Relaxed point defects in Li3Ga5N6 (R3m)

Each is one defect in a periodic cell, named by the atoms that it adds and removes. Nearby atoms may have rearranged, and its site needn't be the most stable one. Unless it was free, the lattice is the bulk crystal's, which may come from another functional.

One N vacancy (Ga40Li24N47, charge +3), loosely relaxed in r2SCAN:
111
Lattice="-6.4899 -3.7469 8.0467 0 7.4939 8.0467 -6.4899 3.7469 -8.0467" pbc="T T T"
Li -6.499 3.749 -6.092
N -4.929 2.841 -5.398
N -8.099 2.855 -5.408
N -6.492 5.545 -5.387
N -6.5 1.919 -2.58
N -8.095 4.67 -2.553
N -4.885 4.682 -2.58
N -9.736 1.874 -2.472
N -3.221 1.909 -2.494
N -6.493 7.496 -2.455
Ga -4.843 2.818 -1.964
Ga -8.147 2.807 -1.907
Ga -6.487 5.652 -1.937
Li -3.245 1.903 -0.028
N -8.066 2.821 0.047
N -4.897 2.842 -0.01
N -6.5 5.583 0.022
Li -6.497 7.498 -0.039
Li -9.732 1.872 0.127
Ga -6.466 1.906 0.417
Ga -4.905 4.686 0.426
Ga -8.075 4.665 0.505
Li -6.384 -0.065 1.909
Li -3.207 0.277 1.888
Li -4.708 2.803 1.888
Li -3.283 5.639 1.934
Li -7.963 8.34 1.941
Li -9.717 0.093 1.984
Li -8.181 2.743 1.987
Li -11.277 2.758 1.995
Li -1.673 2.773 2.014
Li -9.744 5.623 1.955
Li -6.465 5.755 1.969
Li -4.97 8.338 1.971
N -8.171 4.721 2.648
N -1.688 4.721 2.644
N -9.767 7.456 2.636
N -7.95 -0.924 2.655
N -6.418 1.72 2.652
N -11.294 4.72 2.661
N -4.811 4.721 2.68
N -3.25 7.424 2.676
N -9.7 1.854 2.935
N -3.247 1.907 2.96
N -6.489 7.493 3
Ga -11.389 0.915 3.549
Ga -9.733 3.783 3.548
Ga -8.16 6.52 3.546
Ga -6.482 9.426 3.545
Ga -8.053 0.9 3.583
Ga -1.569 0.912 3.583
Li -6.511 3.835 3.555
Ga -3.22 3.847 3.553
Ga -4.828 6.533 3.588
Li -9.447 9.201 3.667
Ga -4.918 1.403 3.764
N -8.084 0.921 5.495
N -9.74 3.762 5.465
N -3.233 3.757 5.471
N -11.337 6.547 5.493
N -8.158 6.543 5.468
N -1.624 6.543 5.471
N -6.506 -1.871 5.551
N -4.878 0.946 5.554
N -6.509 3.708 5.551
N -4.849 6.545 5.568
Ga -6.553 7.529 5.928
Ga -9.74 1.876 6
Ga -4.901 4.568 6.047
Ga -3.164 7.579 6.048
Ga -4.826 -0.963 6.136
Ga -3.196 1.88 6.077
Ga -11.381 4.664 6.11
Ga -8.106 4.658 6.083
Ga -1.592 4.667 6.119
Ga -9.751 7.525 6.141
Ga -8.147 -0.913 6.186
Ga -6.527 1.892 6.188
Ga -4.815 6.523 7.929
N -9.738 1.872 7.996
N -3.24 1.874 8.034
Li -6.514 3.731 8.029
N -8.157 4.686 8.038
N -4.848 4.672 8.047
N -6.489 7.49 7.98
N -3.231 7.479 8.047
N -0.002 7.483 8.036
N -8.081 -0.912 8.114
N -4.908 -0.918 8.079
N -6.499 1.828 8.115
N -11.331 4.706 8.069
N -1.674 4.71 8.066
N -9.725 7.443 8.094
Ga -6.489 -1.845 8.544
Ga -4.895 0.916 8.544
Ga -9.757 3.774 8.475
Ga -3.238 3.78 8.537
Ga -8.133 6.516 8.462
Ga -1.652 6.531 8.539
Ga -8.101 0.927 8.559
Ga -11.325 6.53 8.552
Li -8.028 4.544 9.935
Li -5.077 4.512 9.942
Li -6.488 1.927 10.061
N -6.516 3.732 11.004
Li -6.472 -0.012 11.643
Ga -8.188 2.738 11.599
Ga -4.821 2.773 11.629
Li -9.819 5.598 11.602
Ga -6.915 5.431 11.808
Ga -6.47 3.699 14.127

One N vacancy (Ga40Li24N47, charge -3), loosely relaxed in r2SCAN:
111
Lattice="-6.4899 -3.7469 8.0467 0 7.4939 8.0467 -6.4899 3.7469 -8.0467" pbc="T T T"
Li -6.488 4.012 -6.15
N -8.057 2.866 -5.413
N -4.951 2.874 -5.403
N -6.519 5.576 -4.948
N -9.732 1.873 -2.571
N -6.5 1.913 -2.576
N -3.249 1.87 -2.503
N -4.853 4.647 -2.481
N -8.141 4.65 -2.507
N -6.502 7.502 -2.287
Ga -8.188 2.78 -1.917
Ga -4.828 2.767 -1.904
Ga -6.504 5.618 -1.939
Li -6.49 7.496 -0.122
N -9.748 0.005 0.034
N -8.124 2.82 0.034
N -4.897 2.804 0.047
N -6.487 5.547 0.036
Li -3.157 1.889 0.211
Li -9.978 2.004 0.161
Ga -6.526 1.915 0.474
Ga -8.126 4.686 0.471
Ga -4.888 4.659 0.471
Li -6.511 0.009 1.908
Li -9.958 5.486 1.904
Li -3.211 5.596 1.931
Li -3.231 0.08 1.966
Li -9.797 0.171 1.969
Li -1.366 2.691 1.952
Li -8.284 2.776 1.977
Li -4.817 2.783 1.985
Li -6.503 5.734 1.966
Li -8.014 8.365 1.964
Li -4.971 8.383 1.968
Li -11.573 2.931 2.25
N -8.076 -0.882 2.598
N -4.944 -0.897 2.578
N -6.52 1.812 2.596
N -8.211 4.72 2.639
N -4.79 4.715 2.631
N -1.641 4.69 2.623
N -9.757 7.411 2.629
N -3.237 7.406 2.629
N -3.223 1.868 2.846
N -9.754 1.884 3.008
N -6.5 7.499 2.966
N -11.335 4.728 3.088
Ga -8.089 0.918 3.539
Ga -4.91 0.931 3.466
Li -6.514 3.75 3.538
Ga -3.189 3.751 3.492
Ga -8.204 6.517 3.526
Ga -4.821 6.528 3.537
Ga -6.504 9.464 3.525
Ga -11.41 0.918 3.636
Ga -1.608 0.905 3.623
Ga -9.749 3.797 3.638
N -6.55 -1.885 5.33
N -4.891 0.979 5.34
N -3.243 3.774 5.426
N -1.651 6.534 5.425
N -8.082 0.916 5.459
N -6.49 3.752 5.534
N -8.154 6.543 5.47
N -4.854 6.547 5.464
N -11.343 6.598 5.54
N -9.696 3.75 5.566
Ga -9.705 1.854 6.042
Ga -3.275 1.88 6.017
Ga -6.51 7.502 5.972
Ga -8.119 -0.978 6.091
Ga -4.869 -0.953 6.094
Ga -6.466 1.902 6.09
Ga -11.361 4.698 6.112
Ga -8.055 4.669 6.143
Ga -4.898 4.654 6.097
Ga -1.632 4.686 6.142
Ga -3.236 7.53 6.1
Ga -9.749 7.577 6.133
N -7.92 -0.962 8.024
N -6.404 1.747 8.023
N -9.698 1.845 8.025
N -3.214 1.931 7.969
N -4.838 4.706 8.05
N -0.047 7.419 7.965
N -6.508 7.501 7.971
N -11.291 4.717 8.085
N -8.127 4.707 8.093
N -1.689 4.712 8.087
N -3.256 7.45 8.051
Ga -6.057 -1.745 8.224
Ga -4.814 0.536 8.224
Li -6.469 3.674 8.263
Ga -8.015 0.875 8.497
Ga -9.726 3.768 8.517
Ga -3.254 3.76 8.536
Ga -4.852 6.544 8.491
Ga -1.647 6.547 8.537
Ga -11.368 6.572 8.517
Ga -8.169 6.561 8.517
Li -6.275 1.732 10.004
Li -8.075 4.645 10.03
Li -4.927 4.623 10.015
N -6.477 3.725 10.892
Ga -8.095 2.754 11.54
Ga -6.512 5.651 11.508
Li -9.751 5.64 11.589
Li -3.245 5.62 11.56
Ga -4.833 2.809 11.672
Li -6.531 0.026 11.857
Ga -6.516 3.764 14.065

One N vacancy (Ga40Li24N47, charge +1), loosely relaxed in r2SCAN:
111
Lattice="-6.4899 -3.7469 8.0467 0 7.4939 8.0467 -6.4899 3.7469 -8.0467" pbc="T T T"
Li -6.491 3.769 -6.111
N -4.933 2.84 -5.401
N -8.049 2.851 -5.401
N -6.475 5.559 -5.398
N -6.5 1.898 -2.573
N -8.093 4.671 -2.577
N -4.886 4.669 -2.567
N -3.245 1.875 -2.464
N -6.495 7.494 -2.467
N -9.753 1.881 -2.398
Ga -8.122 2.81 -1.916
Ga -4.844 2.792 -1.927
Ga -6.487 5.655 -1.931
Li -9.781 1.892 0.04
N -8.096 2.83 0.035
N -4.91 2.83 0.026
N -6.491 5.573 0.024
Li -3.223 1.874 0.065
Li -6.496 7.495 0.071
Ga -6.496 1.901 0.478
Ga -8.078 4.669 0.488
Ga -4.895 4.668 0.477
Li -6.49 -0.004 1.94
Li -9.756 5.605 1.938
Li -3.247 5.619 1.948
Li -9.737 0.081 1.99
Li -3.25 0.08 1.981
Li -1.679 2.746 1.976
Li -8.188 2.765 1.988
Li -4.792 2.772 1.979
Li -6.486 5.713 1.988
Li -8.043 8.384 1.983
Li -4.949 8.373 1.989
Li -11.356 2.809 2.191
N -8.056 -0.901 2.641
N -6.496 1.804 2.637
N -8.173 4.722 2.646
N -4.805 4.718 2.645
N -1.681 4.716 2.638
N -9.74 7.414 2.645
N -3.245 7.42 2.644
N -4.931 -0.902 2.661
N -11.297 4.695 2.655
N -9.747 1.88 2.921
N -3.244 1.875 2.931
N -6.493 7.495 2.94
Ga -8.078 0.915 3.543
Ga -4.912 0.929 3.521
Ga -1.593 0.908 3.547
Ga -3.243 3.79 3.546
Ga -8.15 6.534 3.548
Ga -6.49 9.409 3.547
Ga -11.388 0.885 3.563
Ga -9.705 3.795 3.563
Li -6.485 3.751 3.573
Ga -4.828 6.533 3.553
N -6.5 -1.854 5.463
N -8.094 0.928 5.468
N -4.889 0.932 5.463
N -9.732 3.769 5.479
N -3.245 3.766 5.474
N -11.337 6.543 5.47
N -4.85 6.545 5.476
N -1.641 6.548 5.475
N -8.138 6.553 5.476
N -6.494 3.746 5.581
Ga -4.86 -0.944 5.911
Ga -9.737 1.873 6.007
Ga -3.238 1.878 6.007
Ga -6.49 7.494 6.005
Ga -8.15 -0.944 6.106
Ga -6.499 1.91 6.108
Ga -11.388 4.66 6.114
Ga -8.086 4.672 6.12
Ga -4.896 4.668 6.113
Ga -1.599 4.67 6.12
Ga -9.741 7.498 6.132
Ga -3.248 7.524 6.114
N -6.461 -3.719 7.996
N -3.257 1.83 7.996
N -9.728 1.868 7.998
N -6.493 7.493 7.999
N -8.01 -0.916 8.061
N -6.458 1.769 8.061
Li -6.487 3.721 8.111
N -11.321 4.701 8.07
N -8.153 4.705 8.073
N -4.835 4.699 8.071
N -1.671 4.706 8.073
N -9.745 7.461 8.081
N -3.246 7.451 8.071
Ga -6.396 -1.789 8.51
Ga -4.896 0.805 8.507
Ga -8.088 0.92 8.531
Ga -9.737 3.775 8.525
Ga -3.257 3.767 8.523
Ga -11.329 6.529 8.535
Ga -8.142 6.543 8.523
Ga -4.84 6.538 8.505
Ga -1.649 6.55 8.523
Li -6.467 1.947 10.021
Li -8.045 4.63 10.026
Li -4.944 4.639 10.028
N -6.492 3.744 10.978
Li -6.528 0.019 11.643
Ga -8.15 2.785 11.593
Ga -4.83 2.793 11.594
Li -9.737 5.611 11.621
Li -3.244 5.616 11.621
Ga -6.507 5.659 11.568
Ga -6.489 3.736 14.052

One N vacancy (Ga40Li24N47, charge -1), loosely relaxed in r2SCAN:
111
Lattice="-6.4899 -3.7469 8.0467 0 7.4939 8.0467 -6.4899 3.7469 -8.0467" pbc="T T T"
Li -6.505 3.796 -6.076
N -8.059 2.835 -5.404
N -4.936 2.846 -5.388
N -6.527 5.536 -5.196
N -6.487 1.907 -2.566
N -9.723 1.867 -2.546
N -3.219 1.887 -2.482
N -8.121 4.666 -2.548
N -4.874 4.665 -2.526
N -6.496 7.498 -2.36
Ga -8.16 2.791 -1.926
Ga -4.818 2.782 -1.915
Ga -6.501 5.633 -1.927
Li -6.496 7.494 -0.055
N -9.746 -0.008 0.036
N -8.137 2.822 0.026
N -4.917 2.823 0.032
N -6.503 5.558 0.033
Li -9.895 1.937 0.114
Li -3.205 1.879 0.223
Ga -6.529 1.909 0.465
Ga -8.118 4.674 0.478
Ga -4.894 4.672 0.467
Li -6.511 -0.005 1.916
Li -9.942 5.498 1.886
Li -3.221 5.609 1.945
Li -9.763 0.125 1.99
Li -3.227 0.051 1.975
Li -8.245 2.769 1.98
Li -4.833 2.821 1.969
Li -1.591 2.751 2.013
Li -6.501 5.725 1.976
Li -8.029 8.363 1.966
Li -4.966 8.374 1.985
Li -11.459 2.922 2.263
N -8.055 -0.895 2.64
N -4.934 -0.892 2.599
N -6.53 1.818 2.577
N -8.203 4.718 2.63
N -4.8 4.724 2.638
N -1.654 4.711 2.638
N -9.758 7.395 2.62
N -3.23 7.413 2.644
N -3.225 1.889 2.827
N -9.759 1.888 2.966
N -11.317 4.699 2.96
N -6.5 7.488 2.959
Ga -4.914 0.968 3.407
Ga -8.088 0.916 3.54
Ga -3.228 3.778 3.517
Ga -8.196 6.513 3.523
Ga -4.82 6.534 3.547
Ga -11.408 0.906 3.596
Ga -1.614 0.9 3.581
Ga -9.722 3.805 3.626
Li -6.513 3.76 3.551
Ga -6.5 9.413 3.551
N -4.891 1.072 5.263
N -3.235 3.789 5.446
N -6.445 -1.82 5.459
N -8.09 0.922 5.464
N -9.707 3.761 5.545
N -8.147 6.547 5.466
N -11.338 6.575 5.53
N -4.84 6.558 5.472
N -1.619 6.564 5.467
N -6.497 3.774 5.554
Ga -4.767 -0.81 5.962
Ga -9.719 1.865 6.028
Ga -6.485 1.925 6.046
Ga -3.261 1.895 5.984
Ga -6.499 7.496 5.985
Ga -8.103 -0.959 6.136
Ga -11.368 4.682 6.124
Ga -8.072 4.68 6.144
Ga -4.892 4.673 6.104
Ga -1.611 4.691 6.131
Ga -9.736 7.548 6.122
Ga -3.228 7.545 6.113
N -6.482 -3.725 8.028
Ga -4.912 0.473 8.013
N -6.408 1.713 8.004
N -3.285 1.819 7.971
N -9.711 1.86 8.018
N -6.502 7.493 7.98
N -7.979 -0.948 8.081
N -11.306 4.709 8.09
N -8.133 4.705 8.096
N -4.835 4.691 8.056
N -1.692 4.698 8.079
N -3.247 7.448 8.064
Li -6.47 3.668 8.161
Ga -8.046 0.899 8.518
Ga -3.269 3.726 8.535
Ga -9.725 3.776 8.54
Ga -11.339 6.548 8.54
Ga -4.844 6.532 8.5
Ga -1.645 6.545 8.526
Ga -8.154 6.552 8.526
Ga -6.298 -1.766 8.619
Li -6.28 1.772 9.972
Li -8.029 4.644 10.043
Li -4.948 4.618 10.019
N -6.47 3.747 10.963
Ga -8.094 2.77 11.57
Li -9.732 5.623 11.611
Li -3.244 5.597 11.565
Ga -6.476 5.671 11.581
Ga -4.833 2.787 11.656
Li -6.537 0.029 11.769
Ga -6.478 3.787 14.09

One N vacancy (Ga40Li24N47, charge +2, atomic moments summing to 0.5 μB), relaxed in r2SCAN:
111
Lattice="-6.4899 -3.7469 8.0467 0 7.4939 8.0467 -6.4899 3.7469 -8.0467" pbc="T T T"
Li -6.496 3.749 -6.093
N -8.087 2.846 -5.409
N -4.929 2.842 -5.396
N -6.495 5.544 -5.39
N -6.5 1.915 -2.577
N -8.097 4.667 -2.562
N -4.887 4.679 -2.576
N -9.737 1.874 -2.467
N -3.237 1.904 -2.484
N -6.495 7.496 -2.451
Ga -8.147 2.802 -1.907
Ga -4.848 2.812 -1.947
Ga -6.49 5.648 -1.936
Li -3.246 1.897 -0.011
N -8.067 2.821 0.046
N -4.905 2.835 0.009
N -6.497 5.579 0.023
Li -6.495 7.496 -0.048
Li -9.734 1.872 0.122
Ga -4.903 4.678 0.449
Ga -6.476 1.898 0.457
Ga -8.077 4.663 0.5
Li -6.347 -0.086 1.945
Li -3.262 0.21 1.909
Li -4.733 2.783 1.925
Li -3.27 5.632 1.941
Li -7.971 8.344 1.948
Li -9.729 0.098 1.986
Li -11.285 2.763 1.998
Li -8.188 2.754 1.992
Li -1.685 2.767 2.004
Li -9.741 5.62 1.955
Li -6.473 5.75 1.971
Li -4.971 8.347 1.973
N -7.989 -0.915 2.647
N -6.447 1.749 2.644
N -1.689 4.72 2.645
N -9.754 7.449 2.635
N -11.296 4.723 2.659
N -8.173 4.721 2.65
N -4.81 4.72 2.669
N -3.249 7.424 2.666
N -9.714 1.863 2.936
N -3.247 1.89 2.952
N -6.488 7.492 2.988
Ga -8.157 6.524 3.55
Ga -6.485 9.42 3.549
Ga -11.393 0.915 3.551
Ga -8.059 0.903 3.562
Ga -1.581 0.907 3.567
Ga -9.735 3.787 3.551
Li -6.498 3.795 3.56
Ga -3.234 3.823 3.552
Ga -4.827 6.533 3.575
Li -9.529 9.248 3.642
Ga -4.913 1.189 3.686
N -6.504 -1.865 5.538
N -8.088 0.924 5.481
N -4.883 0.943 5.54
N -9.739 3.765 5.47
N -3.237 3.758 5.47
N -8.153 6.545 5.471
N -4.85 6.546 5.539
N -1.628 6.544 5.469
N -11.336 6.55 5.485
N -6.511 3.724 5.562
Ga -6.54 7.522 5.944
Ga -9.739 1.875 6.004
Ga -4.832 -0.959 6.138
Ga -3.213 1.876 6.055
Ga -4.901 4.592 6.052
Ga -11.381 4.669 6.11
Ga -8.104 4.666 6.1
Ga -1.599 4.67 6.115
Ga -9.746 7.527 6.14
Ga -3.184 7.568 6.051
Ga -8.148 -0.923 6.16
Ga -6.519 1.898 6.162
N -9.737 1.872 7.999
N -3.241 1.872 8.024
Li -6.51 3.734 8.048
N -4.84 4.67 8.044
Ga -4.814 6.523 8.03
N -6.485 7.489 7.983
N -3.224 7.473 8.042
N -8.079 -0.913 8.098
N -4.907 -0.919 8.084
N -6.498 1.828 8.099
N -11.327 4.705 8.07
N -8.155 4.698 8.056
N -1.674 4.709 8.066
N -9.726 7.445 8.093
Ga -6.491 -1.844 8.538
Ga -4.897 0.917 8.537
Ga -9.749 3.777 8.498
Ga -3.238 3.774 8.541
Ga -11.325 6.532 8.547
Ga -8.13 6.529 8.504
Ga -1.647 6.532 8.541
Ga -8.096 0.924 8.55
Li -8.025 4.575 9.974
Li -5.046 4.596 9.966
Li -6.488 1.941 10.052
N -6.503 3.74 10.997
Li -6.483 -0.006 11.64
Ga -8.174 2.76 11.598
Ga -4.823 2.786 11.613
Li -9.779 5.605 11.606
Ga -6.731 5.532 11.731
Ga -6.477 3.716 14.102
N -6.49 3.739 16.072

One N vacancy (Ga40Li24N47, charge -2, atomic moments summing to 0.6 μB), loosely relaxed in r2SCAN:
111
Lattice="-6.4899 -3.7469 8.0467 0 7.4939 8.0467 -6.4899 3.7469 -8.0467" pbc="T T T"
Li -6.491 3.992 -6.156
N -8.049 2.871 -5.417
N -4.949 2.87 -5.411
N -6.503 5.576 -5.023
N -9.73 1.87 -2.554
N -6.5 1.913 -2.576
N -3.261 1.867 -2.503
N -4.859 4.649 -2.494
N -8.127 4.654 -2.515
N -6.5 7.498 -2.315
Ga -8.177 2.783 -1.92
Ga -4.833 2.771 -1.903
Ga -6.498 5.621 -1.929
Li -6.492 7.497 -0.116
N -9.753 0.008 0.034
N -8.12 2.821 0.036
N -4.896 2.807 0.049
N -6.487 5.552 0.04
Li -3.161 1.888 0.206
Li -9.926 1.987 0.157
Ga -6.517 1.912 0.474
Ga -8.111 4.679 0.486
Ga -4.888 4.657 0.484
Li -6.505 0.013 1.913
Li -1.395 2.687 1.944
Li -9.891 5.539 1.938
Li -3.218 5.599 1.937
Li -9.781 0.141 1.979
Li -3.235 0.073 1.977
Li -8.257 2.774 1.988
Li -4.818 2.769 1.997
Li -6.498 5.745 1.97
Li -8.007 8.371 1.962
Li -4.981 8.376 1.965
Li -11.546 2.908 2.246
N -8.08 -0.879 2.588
N -4.943 -0.903 2.589
N -6.51 1.806 2.62
N -8.197 4.724 2.645
N -4.791 4.713 2.637
N -1.65 4.69 2.627
N -9.746 7.419 2.632
N -3.241 7.408 2.632
N -3.231 1.861 2.875
N -9.758 1.887 2.981
N -11.323 4.737 3.004
N -6.496 7.501 2.968
Ga -8.089 0.92 3.539
Ga -4.908 0.908 3.503
Li -6.505 3.755 3.548
Ga -3.195 3.751 3.502
Ga -8.186 6.528 3.537
Ga -4.822 6.527 3.544
Ga -6.5 9.462 3.527
Ga -11.407 0.912 3.626
Ga -1.595 0.911 3.613
Ga -9.745 3.8 3.621
N -6.585 -1.904 5.3
N -4.89 0.923 5.403
N -3.247 3.759 5.44
N -1.657 6.527 5.433
N -8.086 0.918 5.46
N -6.491 3.739 5.544
N -9.707 3.754 5.547
N -8.149 6.542 5.475
N -4.854 6.54 5.469
N -11.346 6.59 5.524
Ga -4.902 -1.024 6.043
Ga -9.712 1.857 6.036
Ga -3.268 1.865 6.022
Ga -6.504 7.502 5.976
Ga -8.139 -0.975 6.071
Ga -6.471 1.895 6.104
Ga -4.901 4.649 6.103
Ga -11.366 4.694 6.112
Ga -8.059 4.664 6.139
Ga -1.63 4.677 6.135
Ga -3.243 7.528 6.103
Ga -9.746 7.562 6.132
N -7.921 -0.949 8.016
N -9.703 1.849 8.022
N -6.414 1.758 8.043
N -3.23 1.902 7.988
N -6.504 7.501 7.975
Ga -6.089 -1.695 8.128
N -11.301 4.717 8.08
N -8.138 4.712 8.087
N -4.836 4.705 8.055
N -1.682 4.72 8.082
N -3.249 7.454 8.055
Li -6.476 3.689 8.271
Ga -4.835 0.624 8.359
Ga -8.029 0.885 8.507
Ga -9.733 3.77 8.515
Ga -3.251 3.766 8.532
Ga -4.846 6.544 8.493
Ga -11.36 6.565 8.521
Ga -8.167 6.564 8.516
Ga -1.637 6.562 8.535
Li -6.331 1.786 10.032
Li -8.092 4.643 10.023
Li -4.917 4.626 10.019
N -6.484 3.72 10.883
Ga -8.11 2.762 11.547
Ga -6.528 5.645 11.483
Li -9.759 5.631 11.59
Li -3.235 5.617 11.566
Ga -4.834 2.811 11.656
Li -6.529 0.027 11.822
Ga -6.521 3.752 14.046
N -6.508 3.727 16.013

One Li vacancy (Ga40Li23N48, charge -1), loosely relaxed in r2SCAN:
111
Lattice="-6.4899 -3.7469 8.0467 0 7.4939 8.0467 -6.4899 3.7469 -8.0467" pbc="T T T"
N -8.083 2.826 -5.398
N -4.894 2.826 -5.398
N -6.488 5.589 -5.401
N -6.488 1.906 -2.61
N -8.084 4.669 -2.61
N -4.892 4.669 -2.61
N -9.74 1.869 -2.458
N -3.236 1.87 -2.46
N -6.488 7.504 -2.458
Ga -8.136 2.797 -1.953
Ga -4.839 2.797 -1.953
Ga -6.488 5.65 -1.954
N -8.071 2.832 0.013
N -4.907 2.832 0.013
N -6.489 5.573 0.013
Li -9.739 1.871 0.065
Li -3.238 1.87 0.08
Li -6.489 7.501 0.061
Ga -6.489 1.905 0.467
Ga -8.083 4.667 0.466
Ga -4.894 4.667 0.466
Li -6.489 -0.001 1.941
Li -9.733 5.619 1.941
Li -3.244 5.619 1.941
Li -9.724 0.08 1.998
Li -3.251 0.066 2.006
Li -11.275 2.773 1.997
Li -8.195 2.759 1.98
Li -4.784 2.76 1.98
Li -1.694 2.776 1.998
Li -6.489 5.716 1.979
Li -8.042 8.377 1.995
Li -4.938 8.38 1.997
N -8.044 -0.902 2.643
N -4.933 -0.902 2.644
N -6.488 1.802 2.641
N -11.292 4.723 2.644
N -8.173 4.72 2.644
N -4.804 4.72 2.643
N -1.684 4.724 2.645
N -9.736 7.42 2.642
N -3.24 7.419 2.641
N -9.738 1.872 2.936
N -3.238 1.872 2.935
N -6.489 7.502 2.937
Ga -11.462 0.876 3.481
Ga -1.515 0.876 3.48
Ga -3.239 3.786 3.55
Ga -4.829 6.542 3.55
Ga -6.489 9.49 3.48
Ga -8.078 0.912 3.551
Ga -4.898 0.913 3.55
Li -6.488 3.748 3.565
Ga -9.737 3.787 3.55
Ga -8.148 6.541 3.551
N -6.488 -1.853 5.464
N -8.091 0.92 5.478
N -4.885 0.921 5.477
N -9.738 3.774 5.476
N -3.237 3.773 5.476
N -11.339 6.549 5.465
N -8.135 6.55 5.477
N -4.84 6.55 5.477
N -1.638 6.549 5.465
N -6.488 3.748 5.572
Ga -9.746 1.867 5.984
Ga -3.23 1.867 5.984
Ga -6.488 7.509 5.983
Ga -8.125 -0.965 6.14
Ga -4.852 -0.964 6.139
Ga -6.488 1.904 6.116
Ga -11.386 4.688 6.139
Ga -8.085 4.67 6.115
Ga -4.891 4.67 6.114
Ga -1.589 4.688 6.139
Ga -9.751 7.52 6.141
Ga -3.226 7.522 6.142
N -9.736 1.872 7.99
N -3.242 1.872 7.99
N -6.489 7.496 7.989
N -8.051 -0.933 8.091
N -4.926 -0.934 8.09
N -6.489 1.828 8.072
Li -6.489 3.748 8.119
N -11.322 4.732 8.09
N -8.15 4.704 8.071
N -4.828 4.704 8.071
N -1.656 4.732 8.09
N -9.759 7.439 8.092
N -3.219 7.438 8.092
Ga -8.081 0.906 8.516
Ga -4.896 0.906 8.517
Ga -9.745 3.787 8.518
Ga -3.233 3.787 8.517
Ga -8.151 6.545 8.516
Ga -4.826 6.546 8.516
Ga -6.488 -1.928 8.631
Ga -11.402 6.583 8.631
Ga -1.575 6.583 8.63
Li -6.489 1.959 10.03
Li -8.036 4.637 10.029
Li -4.942 4.638 10.03
N -6.489 3.748 10.975
Li -6.487 0.003 11.626
Ga -8.152 2.787 11.595
Ga -4.825 2.786 11.594
Li -9.731 5.618 11.625
Li -3.245 5.615 11.628
Ga -6.489 5.667 11.595
Ga -6.488 3.748 14.067
N -6.489 3.746 16.02

One Ga vacancy (Ga39Li24N48, charge -3), loosely relaxed in r2SCAN:
111
Lattice="-6.4899 -3.7469 8.0467 0 7.4939 8.0467 -6.4899 3.7469 -8.0467" pbc="T T T"
Li -6.503 3.756 -6.1
N -4.938 2.848 -5.386
N -8.09 2.883 -5.43
N -6.499 5.553 -5.411
N -6.52 1.927 -2.628
N -8.086 4.683 -2.569
N -4.893 4.685 -2.584
N -3.231 1.909 -2.521
N -6.494 7.497 -2.521
N -9.728 1.87 -2.414
Ga -4.861 2.792 -1.983
Ga -8.133 2.82 -1.904
Ga -6.479 5.684 -1.887
N -4.925 2.792 -0.051
Li -3.244 1.878 -0.037
N -9.715 5.62 -0.032
Li -9.733 1.872 0.116
N -8.073 2.872 0.052
N -6.444 5.595 0.054
N -4.822 8.399 0.05
Ga -6.504 1.895 0.472
Ga -4.875 4.615 0.544
Li -6.507 7.507 0.471
Ga -8.013 4.717 0.573
Li -6.339 -0.087 1.892
Li -3.393 -0.005 1.933
Li -4.725 2.625 1.908
Li -9.748 5.628 1.947
Li -9.738 0.07 2.001
Li -1.73 2.73 1.979
Li -11.299 2.774 1.997
Li -8.176 2.776 2
Li -8.2 8.482 2.007
Li -3.466 5.749 2.192
Li -6.158 5.786 2.364
Li -4.843 8.008 2.402
N -4.797 4.468 2.522
N -3.018 7.544 2.523
N -8.012 -0.89 2.624
N -6.479 1.766 2.621
N -11.301 4.728 2.637
N -1.699 4.729 2.632
N -9.786 7.441 2.619
N -8.178 4.729 2.66
N -6.673 7.599 2.813
N -4.915 -0.907 2.876
N -3.244 1.82 2.949
N -9.732 1.874 2.918
Ga -11.403 0.916 3.546
Ga -8.038 0.896 3.511
Ga -1.62 0.892 3.538
Li -6.419 3.69 3.502
Ga -9.738 3.798 3.545
Ga -3.293 3.773 3.485
Ga -8.157 6.596 3.481
Ga -6.54 9.387 3.477
Ga -4.902 0.895 3.603
N -8.092 0.929 5.449
N -3.234 3.757 5.429
N -1.626 6.548 5.43
N -8.167 6.56 5.422
N -6.501 -1.86 5.533
N -4.885 0.943 5.533
N -6.511 3.722 5.527
N -9.747 3.768 5.461
N -11.341 6.536 5.478
N -4.879 6.565 5.821
Ga -6.528 7.521 5.891
Ga -9.741 1.877 6.021
Ga -3.227 1.883 6.023
Ga -4.9 4.634 6
Ga -3.22 7.551 6.001
Ga -4.839 -0.951 6.136
Ga -8.142 -0.926 6.126
Ga -6.51 1.899 6.128
Ga -8.093 4.69 6.064
Ga -1.587 4.667 6.098
Ga -9.751 7.508 6.146
Ga -11.405 4.645 6.156
Ga -4.843 6.545 7.903
N -9.736 1.876 7.99
Li -6.491 3.747 8.013
N -8.126 4.741 7.996
N -4.842 4.659 8.023
N -12.968 7.476 8.016
N -6.551 7.529 7.959
N -3.21 7.485 8.022
N -8.081 -0.893 8.079
N -4.912 -0.912 8.091
N -6.513 1.825 8.08
N -1.679 4.716 8.052
N -9.77 7.426 8.101
Ga -6.501 -1.844 8.525
Ga -4.899 0.932 8.524
Ga -3.266 3.781 8.513
Ga -8.138 6.559 8.518
Ga -1.662 6.56 8.513
Ga -8.14 0.953 8.611
Ga -9.68 3.79 8.592
Ga -11.336 6.447 8.625
Li -6.476 2.004 10.027
Li -7.878 4.653 9.954
Li -4.935 4.819 9.98
N -6.439 3.774 10.994
Ga -8.155 2.841 11.532
Li -9.649 5.592 11.548
Li -6.52 0.018 11.59
Ga -4.826 2.833 11.585
Li -3.28 5.643 11.684
Ga -6.468 5.673 11.65
Ga -6.486 3.727 14.071
